Relaxed structures: R-3m CdCl2(0001) on Fm-3m ThO2(111)

7 cells of CdCl2(0001) on 7 of ThO2(111), with [14-50] along [2-31]; the film is strained by +2.9% and +2.9% in the plane and −2.8% along its normal. The learned potential PET-MAD placed the film on the substrate, for up to three pairs of terminations. DFT then relaxed up to 6 Å on each side of the interface, with the rest of the substrate held and the rest of the film rigid, and the same atoms of each slab alone.

The interface (28 Cd, 56 Cl, 84 O and 42 Th atoms), relaxed in r2SCAN+rVV10:
210
Lattice="-1.9762 10.2688 0 -7.9049 -6.8458 0 0 0 53.76" pbc="T T F"
O -5.933 -3.422 6.862
O -7.909 0.001 6.862
O -3.957 0.001 6.862
O -0.005 0.001 6.862
O -5.933 3.424 6.862
O -1.981 3.424 6.862
O -3.957 6.847 6.862
Th -7.908 -2.283 7.598
Th -3.955 -2.283 7.598
Th -5.931 1.14 7.598
Th -1.979 1.14 7.598
Th -7.908 4.563 7.598
Th -3.955 4.563 7.598
Th -1.979 7.986 7.598
O -7.906 -4.561 8.438
O -5.93 -1.138 8.438
O -1.977 -1.138 8.438
O -7.906 2.284 8.438
O -3.954 2.284 8.438
O -5.93 5.707 8.438
O -1.977 5.707 8.438
O -7.905 -2.282 9.949
O -3.952 -2.282 9.949
O -5.928 1.141 9.949
O -1.976 1.14 9.949
O -7.905 4.563 9.949
O -3.952 4.563 9.949
O -1.976 7.986 9.949
Th -7.907 -4.564 10.767
Th -5.931 -1.141 10.767
Th -1.978 -1.141 10.767
Th -7.907 2.282 10.767
Th -3.955 2.282 10.767
Th -5.931 5.705 10.767
Th -1.978 5.705 10.767
O -5.929 -3.423 11.583
O -7.905 0 11.583
O -3.952 0 11.583
O 0 0 11.583
O -5.929 3.423 11.583
O -1.976 3.423 11.583
O -3.952 6.846 11.583
O -7.905 -4.564 13.197
O -5.929 -1.141 13.197
O -1.976 -1.141 13.197
O -7.905 2.282 13.197
O -3.952 2.282 13.197
O -5.929 5.705 13.197
O -1.976 5.705 13.197
Th -5.929 -3.423 14.004
Th -7.905 0 14.004
Th -3.952 0 14.004
Th 0 0 14.004
Th -5.929 3.423 14.004
Th -1.976 3.423 14.004
Th -3.952 6.846 14.004
O -7.905 -2.282 14.81
O -3.952 -2.282 14.81
O -5.929 1.141 14.81
O -1.976 1.141 14.81
O -7.905 4.564 14.81
O -3.952 4.564 14.81
O -1.976 7.987 14.81
O -5.929 -3.423 16.424
O -7.905 0 16.424
O -3.952 0 16.424
O 0 0 16.424
O -5.929 3.423 16.424
O -1.976 3.423 16.424
O -3.952 6.846 16.424
Th -7.905 -2.282 17.231
Th -3.952 -2.282 17.231
Th -5.929 1.141 17.231
Th -1.976 1.141 17.231
Th -7.905 4.564 17.231
Th -3.952 4.564 17.231
Th -1.976 7.987 17.231
O -7.905 -4.564 18.038
O -5.929 -1.141 18.038
O -1.976 -1.141 18.038
O -7.905 2.282 18.038
O -3.952 2.282 18.038
O -5.929 5.705 18.038
O -1.976 5.705 18.038
O -7.905 -2.282 19.657
O -3.952 -2.282 19.655
O -5.93 1.141 19.657
O -1.976 1.141 19.657
O -7.904 4.563 19.657
O -3.952 4.564 19.657
O -1.975 7.988 19.657
Th -7.906 -4.561 20.463
Th -5.929 -1.142 20.459
Th -1.976 -1.141 20.458
Th -7.905 2.282 20.459
Th -3.949 2.282 20.462
Th -5.928 5.705 20.458
Th -1.978 5.702 20.463
O -5.927 -3.426 21.285
O -7.906 -0.002 21.287
O -3.956 -0.001 21.285
O -0.002 0.003 21.287
O -5.926 3.423 21.287
O -1.976 3.423 21.289
O -3.951 6.849 21.285
O -7.901 -4.559 22.837
O -5.93 -1.154 22.828
O -1.986 -1.134 22.828
O -7.906 2.282 22.829
O -3.95 2.275 22.836
O -5.917 5.71 22.828
O -1.983 5.707 22.837
Th -7.91 -0.003 23.646
Th -3.95 -0.006 23.649
Th 0 0.005 23.646
Th -5.924 3.421 23.645
Th -3.958 6.846 23.65
Th -5.925 -3.418 23.651
Th -1.976 3.422 23.673
O -7.915 -2.275 24.417
O -3.952 -2.283 24.41
O -5.938 1.114 24.379
O -1.966 1.144 24.416
O -7.877 4.572 24.381
O -3.952 4.551 24.414
O -1.996 8.009 24.382
Cl -6.145 -2.006 27.212
Cl -2.542 -0.571 27.212
Cl -1.96 3.378 27.172
Cl -5.087 5.862 27.217
Cl -9.232 0.419 27.289
Cl -5.633 1.975 27.302
Cl -8.784 4.306 27.296
Cd -5.352 -4.112 28.622
Cd -8.422 -1.696 28.562
Cd -4.765 -0.21 28.624
Cd -1.139 1.243 28.57
Cd -4.211 3.737 28.577
Cd -3.656 7.604 28.619
Cd -7.884 2.233 28.717
Cl -7.625 -3.781 29.958
Cl -3.932 -2.327 30.005
Cl -6.999 0.09 30.004
Cl -3.341 1.594 29.963
Cl -6.475 4.075 30.008
Cl -2.803 5.473 29.96
Cl -2.278 9.38 30.004
Cl -5.345 -4.122 32.869
Cl -8.451 -1.677 32.869
Cl -4.781 -0.21 32.869
Cl -1.111 1.257 32.869
Cl -7.886 2.235 32.869
Cl -4.216 3.702 32.869
Cl -3.651 7.614 32.869
Cd -7.604 -3.795 34.251
Cd -3.934 -2.328 34.251
Cd -7.039 0.117 34.251
Cd -3.369 1.584 34.251
Cd -6.475 4.029 34.251
Cd -2.804 5.496 34.251
Cd -2.24 9.408 34.251
Cl -6.192 -2.001 35.634
Cl -2.522 -0.534 35.634
Cl -9.298 0.444 35.634
Cl -5.628 1.911 35.634
Cl -1.958 3.378 35.634
Cl -8.733 4.356 35.634
Cl -5.063 5.823 35.634
Cl -7.604 -3.796 38.499
Cl -3.934 -2.329 38.499
Cl -7.039 0.116 38.499
Cl -3.369 1.583 38.499
Cl -6.475 4.028 38.499
Cl -2.805 5.495 38.499
Cl -2.24 9.407 38.499
Cd -6.192 -2.002 39.882
Cd -2.522 -0.535 39.882
Cd -9.298 0.443 39.882
Cd -5.628 1.91 39.882
Cd -1.958 3.377 39.882
Cd -8.733 4.355 39.882
Cd -5.063 5.822 39.882
Cl -5.346 -4.12 41.264
Cl -8.451 -1.675 41.264
Cl -4.781 -0.208 41.264
Cl -1.111 1.259 41.264
Cl -7.886 2.237 41.264
Cl -4.216 3.704 41.264
Cl -3.652 7.616 41.264
Cl -6.194 -2.001 44.195
Cl -2.523 -0.534 44.195
Cl -9.299 0.444 44.195
Cl -5.629 1.911 44.195
Cl -1.959 3.378 44.195
Cl -8.735 4.356 44.195
Cl -5.064 5.823 44.195
Cd -5.346 -4.119 45.573
Cd -8.451 -1.674 45.573
Cd -4.781 -0.207 45.573
Cd -1.111 1.26 45.573
Cd -7.887 2.238 45.573
Cd -4.217 3.705 45.573
Cd -3.652 7.617 45.573
Cl -7.606 -3.793 46.958
Cl -3.936 -2.326 46.958
Cl -7.041 0.119 46.958
Cl -3.371 1.586 46.958
Cl -6.477 4.031 46.958
Cl -2.807 5.498 46.958
Cl -2.242 9.409 46.958

The strained slab of R-3m CdCl2(0001) alone (28 Cd and 56 Cl atoms), relaxed in r2SCAN+rVV10:
84
Lattice="-1.9762 10.2688 0 -7.9049 -6.8458 0 0 0 33.6" pbc="T T F"
Cl -6.194 -2.002 6.91
Cl -2.524 -0.535 6.91
Cl -9.3 0.443 6.91
Cl -5.63 1.91 6.91
Cl -1.959 3.377 6.91
Cl -8.735 4.355 6.91
Cl -5.065 5.822 6.91
Cd -5.345 -4.121 8.295
Cd -8.451 -1.676 8.295
Cd -4.78 -0.209 8.295
Cd -1.11 1.258 8.295
Cd -7.886 2.236 8.295
Cd -4.216 3.703 8.295
Cd -3.651 7.615 8.295
Cl -7.603 -3.795 9.672
Cl -3.933 -2.328 9.672
Cl -7.038 0.117 9.672
Cl -3.368 1.584 9.672
Cl -6.473 4.029 9.672
Cl -2.803 5.496 9.672
Cl -2.239 9.408 9.672
Cl -5.344 -4.12 12.601
Cl -8.449 -1.675 12.601
Cl -4.779 -0.208 12.601
Cl -1.109 1.259 12.601
Cl -7.885 2.237 12.601
Cl -4.215 3.704 12.601
Cl -3.65 7.616 12.601
Cd -7.602 -3.793 13.983
Cd -3.932 -2.326 13.983
Cd -7.038 0.119 13.983
Cd -3.368 1.586 13.983
Cd -6.473 4.031 13.983
Cd -2.803 5.498 13.983
Cd -2.238 9.41 13.983
Cl -6.191 -1.999 15.366
Cl -2.521 -0.532 15.366
Cl -9.296 0.446 15.366
Cl -5.626 1.913 15.366
Cl -1.956 3.38 15.366
Cl -8.732 4.358 15.366
Cl -5.062 5.825 15.366
Cl -7.602 -3.794 18.231
Cl -3.932 -2.327 18.231
Cl -7.038 0.118 18.231
Cl -3.368 1.585 18.231
Cl -6.473 4.03 18.231
Cl -2.803 5.497 18.231
Cl -2.238 9.409 18.231
Cd -6.191 -2 19.613
Cd -2.521 -0.533 19.613
Cd -9.296 0.445 19.613
Cd -5.626 1.912 19.613
Cd -1.956 3.379 19.613
Cd -8.732 4.357 19.613
Cd -5.061 5.824 19.613
Cl -5.344 -4.118 20.996
Cl -8.45 -1.673 20.996
Cl -4.779 -0.206 20.996
Cl -1.109 1.261 20.996
Cl -7.885 2.239 20.996
Cl -4.215 3.706 20.996
Cl -3.65 7.617 20.996
Cl -6.192 -1.999 23.927
Cl -2.522 -0.532 23.927
Cl -9.298 0.446 23.927
Cl -5.627 1.913 23.927
Cl -1.957 3.38 23.927
Cl -8.733 4.358 23.927
Cl -5.063 5.825 23.927
Cd -5.345 -4.117 25.305
Cd -8.45 -1.672 25.305
Cd -4.78 -0.205 25.305
Cd -1.11 1.262 25.305
Cd -7.885 2.24 25.305
Cd -4.215 3.706 25.305
Cd -3.651 7.618 25.305
Cl -7.605 -3.792 26.69
Cl -3.934 -2.325 26.69
Cl -7.04 0.12 26.69
Cl -3.37 1.587 26.69
Cl -6.475 4.032 26.69
Cl -2.805 5.499 26.69
Cl -2.241 9.411 26.69
